Relaxed surfaces of MgAl2S4 (R-3m)

Miller indices refer to the conventional cell with roughly a = 3.7 Å, c = 38.9 Å. A slab's termination, or an adsorbate's site, needn't be the most stable one. Unless it was free, the lattice is the bulk crystal's, which may come from another functional.

A (0001) slab (2 Al, 1 Mg and 4 S atoms), relaxed in r2SCAN+rVV10:
7
Lattice="3.6467 0 0 -1.8234 3.1582 0 0 0 23.2383" pbc="T T F"
S 0 0 7.102
Al 1.823 1.053 8.075
S 1.823 1.053 10.228
Mg 0 0 11.619
S 0 2.105 13.01
Al 0 2.105 15.164
S 0 0 16.136

A (0001) slab (4 Al, 2 Mg and 8 S atoms), relaxed in r2SCAN+rVV10 with the first 8 atoms held:
14
Lattice="3.6467 0 0 -1.8234 3.1582 0 0 0 35.2322" pbc="T T F"
Mg 0 0 11.619
S 0 2.105 12.982
Al 0 2.105 15.125
S 0 0 16.078
S 0 2.105 19.154
Al 0 0 20.108
S 0 0 22.25
Mg 0 2.105 23.613
S 0 0 7.096
Al 1.823 1.053 8.069
S 1.823 1.053 10.223
S 1.823 1.053 25.01
Al 1.823 1.053 27.163
S 0 2.105 28.136

A (0001) slab (4 Al, 2 Mg and 8 S atoms), relaxed in r2SCAN+rVV10 with the first 8 atoms held:
14
Lattice="3.6851 0 0 -1.8426 3.1914 0 0 0 35.502" pbc="T T F"
Mg 0 0 11.645
S 0 2.128 13.023
Al 0 2.128 15.179
S 0 0 16.13
S 0 2.128 19.372
Al 0 0 20.323
S 0 0 22.479
Mg 0 2.128 23.857
S 0 0 7.157
Al 1.843 1.064 8.11
S 1.843 1.064 10.266
S 1.843 1.064 25.236
Al 1.843 1.064 27.392
S 0 2.128 28.345
